Relaxed structures: Ta2V3

In Ta2V3, every Ta atom was replaced by Ti or W. Each began in the structure of Ta2V3, and the atoms and the lattice relaxed within its symmetry.

Ta2V3 (Fmmm), relaxed in r2SCAN-L (VASP):
{"group": "Fmmm", "cell": {"a": 3.188, "b": 4.547, "c": 21.287}, "sites": [["Ta", "8i", 0, 0, 0.1921], ["V", "4a", 0, 0, 0], ["V", "8i", 0, 0, 0.4109]]}

Ti2V3 (Fmmm), relaxed in PBEsol (our DFT code):
{"group": "Fmmm", "cell": {"a": 3.026, "b": 4.455, "c": 21.286}, "sites": [["Ti", "8i", 0, 0, 0.1909], ["V", "4a", 0, 0, 0], ["V", "8i", 0, 0, 0.4099]]}

Ti2V3 (Fmmm), relaxed in r2SCAN+SOC (our DFT code):
{"group": "Fmmm", "cell": {"a": 3.075, "b": 4.507, "c": 21.339}, "sites": [["Ti", "8i", 0, 0, 0.1905], ["V", "4a", 0, 0, 0], ["V", "8i", 0, 0, 0.4103]]}

Ti2V3 (Fmmm), relaxed in HSE06 (our DFT code):
{"group": "Fmmm", "cell": {"a": 3.091, "b": 4.519, "c": 21.008}, "sites": [["Ti", "8i", 0, 0, 0.189], ["V", "4a", 0, 0, 0], ["V", "8i", 0, 0, 0.4108]]}

W2V3 (Fmmm), relaxed in PBEsol (our DFT code):
{"group": "Fmmm", "cell": {"a": 3.071, "b": 4.38, "c": 20.954}, "sites": [["V", "4a", 0, 0, 0], ["V", "8i", 0, 0, 0.4063], ["W", "8i", 0, 0, 0.1962]]}

W2V3 (Fmmm), relaxed in r2SCAN-L (VASP):
{"group": "Fmmm", "cell": {"a": 3.108, "b": 4.42, "c": 21.16}, "sites": [["V", "4a", 0, 0, 0], ["V", "8i", 0, 0, 0.4061], ["W", "8i", 0, 0, 0.1963]]}

W2V3 (Fmmm), relaxed in r2SCAN+SOC (our DFT code):
{"group": "Fmmm", "cell": {"a": 3.094, "b": 4.41, "c": 21.064}, "sites": [["V", "4a", 0, 0, 0], ["V", "8i", 0, 0, 0.4062], ["W", "8i", 0, 0, 0.1964]]}

W2V3 (Fmmm), relaxed in HSE06 (our DFT code):
{"group": "Fmmm", "cell": {"a": 3.083, "b": 4.435, "c": 20.782}, "sites": [["V", "4a", 0, 0, 0], ["V", "8i", 0, 0, 0.4068], ["W", "8i", 0, 0, 0.1959]]}

W2V3 (Fmmm), held on the lattice of Ta2V3, relaxed in r2SCAN (our DFT code):
{"group": "Fmmm", "cell": {"a": 3.173, "b": 4.545, "c": 21.169}, "sites": [["V", "4a", 0, 0, 0], ["V", "8i", 0, 0, 0.4053], ["W", "8i", 0, 0, 0.1969]]}

W2V3 (Fmmm), held on the lattice of Ta2V3, relaxed in PBEsol (our DFT code):
{"group": "Fmmm", "cell": {"a": 3.146, "b": 4.505, "c": 21.069}, "sites": [["V", "4a", 0, 0, 0], ["V", "8i", 0, 0, 0.4056], ["W", "8i", 0, 0, 0.1967]]}

W2V3 (Fmmm), held on the lattice of Ta2V3, relaxed in r2SCAN+SOC (our DFT code):
{"group": "Fmmm", "cell": {"a": 3.173, "b": 4.552, "c": 21.125}, "sites": [["V", "4a", 0, 0, 0], ["V", "8i", 0, 0, 0.4055], ["W", "8i", 0, 0, 0.1969]]}

W2V3 (Fmmm), held on the lattice of Ta2V3, relaxed in HSE06 (our DFT code):
{"group": "Fmmm", "cell": {"a": 3.198, "b": 4.566, "c": 20.794}, "sites": [["V", "4a", 0, 0, 0], ["V", "8i", 0, 0, 0.406], ["W", "8i", 0, 0, 0.1961]]}
